Relaxed structures: R-3 Mo3Te4(10-11) on Fm-3m Cu(100)

1 cell of Mo3Te4(10-11) on 8 of Cu(100), with [01-1-1] along [001]; the film is strained by +2.6% and −1.8% in the plane and +0.1% along its normal. The learned potential PET-MAD placed the film on the substrate, for up to three pairs of terminations. DFT then relaxed up to 6 Å on each side of the interface, with the rest of the substrate held and the rest of the film rigid, and the same atoms of each slab alone.

The interface (56 Cu, 12 Mo and 16 Te atoms), relaxed in r2SCAN+rVV10:
84
Lattice="5.0479 5.0479 0 -5.0479 5.0479 0 0 0 38.4" pbc="T T F"
Cu 0 2.523 6.929
Cu -2.524 5.047 6.929
Cu 0 5.047 6.929
Cu 2.524 5.047 6.929
Cu -2.524 7.571 6.929
Cu 0 7.571 6.929
Cu 2.524 7.571 6.929
Cu 0 10.095 6.929
Cu 1.261 1.261 8.647
Cu -1.263 3.784 8.647
Cu 1.261 3.784 8.647
Cu 3.785 3.785 8.647
Cu -1.263 6.308 8.647
Cu 1.261 6.308 8.647
Cu 3.785 6.308 8.647
Cu 1.261 8.832 8.647
Cu 0.001 0.001 10.425
Cu -2.523 2.525 10.425
Cu 0.001 2.525 10.425
Cu 2.525 2.525 10.425
Cu -2.523 5.049 10.425
Cu 0.001 5.049 10.425
Cu 2.525 5.049 10.425
Cu 0.001 7.573 10.425
Cu -1.262 1.262 12.179
Cu 1.262 1.262 12.179
Cu -3.786 3.786 12.179
Cu -1.262 3.786 12.179
Cu 1.262 3.786 12.179
Cu 3.786 3.786 12.179
Cu -1.262 6.31 12.179
Cu 1.262 6.31 12.179
Cu 0.006 0.008 13.92
Cu 0.008 2.516 13.914
Cu 0.004 5.046 13.921
Cu -2.518 5.051 13.931
Cu -2.525 7.563 13.937
Cu 0.01 7.572 13.938
Cu -2.526 2.53 13.955
Cu 2.522 5.048 13.954
Cu -1.233 1.266 15.691
Cu -3.788 3.825 15.71
Cu -1.238 3.812 15.697
Cu 1.243 3.77 15.696
Cu -3.778 6.288 15.73
Cu -1.252 6.298 15.73
Cu 1.232 6.306 15.697
Cu -1.23 8.822 15.674
Cu -2.467 2.601 17.343
Cu 2.585 4.982 17.369
Cu -2.544 7.536 17.394
Cu 0.026 0.046 17.532
Cu 0.026 2.503 17.487
Cu -0.038 5.006 17.492
Cu 0 7.654 17.515
Cu -2.563 5.056 17.597
Te 1.603 6.376 19.241
Te 3.241 3.316 19.679
Mo 0.871 9.051 19.929
Te -1.494 4.641 20.031
Te 0.191 1.517 20.735
Mo -0.088 6.895 21.261
Mo -2.482 2.505 21.488
Mo 4.25 4.304 22.052
Mo -3.23 4.951 22.297
Te 1.578 5.257 22.747
Te -1.742 7.134 23.465
Mo 0.917 7.843 23.569
Te -1.497 3.447 23.836
Te 0.081 0.265 24.454
Te 1.17 6.663 26.139
Te 2.723 3.471 26.787
Mo 0.32 9.184 27.026
Te -2.084 4.841 27.127
Te -0.27 1.651 27.98
Mo -0.591 6.997 28.264
Mo 2.092 7.647 28.519
Mo 3.769 4.369 29.138
Mo -3.697 4.993 29.432
Te 1.074 5.291 29.729
Te -2.191 7.159 30.606
Mo 0.479 7.847 30.576
Te -1.952 3.437 30.922
Te 4.688 5.195 31.578

The strained slab of R-3 Mo3Te4(10-11) alone (12 Mo and 16 Te atoms), relaxed in r2SCAN+rVV10:
28
Lattice="5.0479 5.0479 0 -5.0479 5.0479 0 0 0 25.6" pbc="T T F"
Te 1.61 6.764 6.519
Te 3.282 3.56 7.167
Te -1.573 4.845 7.519
Mo 0.843 9.198 7.497
Te 0.215 1.648 8.303
Mo -0.086 7.014 8.688
Mo -2.493 2.593 8.931
Mo 4.254 4.388 9.58
Mo -3.192 5.045 9.819
Te 1.571 5.349 10.11
Te -1.71 7.22 10.951
Mo 0.94 7.91 11.06
Te -1.46 3.52 11.284
Te 0.122 0.339 11.945
Te 1.212 6.737 13.631
Te 2.764 3.545 14.278
Mo 0.362 9.258 14.517
Te -2.042 4.915 14.618
Te -0.228 1.725 15.472
Mo -0.55 7.071 15.755
Mo 2.134 7.72 16.011
Mo 3.811 4.442 16.63
Mo -3.656 5.067 16.923
Te 1.115 5.365 17.22
Te -2.15 7.232 18.098
Mo 0.521 7.92 18.067
Te -1.91 3.511 18.413
Te 4.729 5.269 19.07
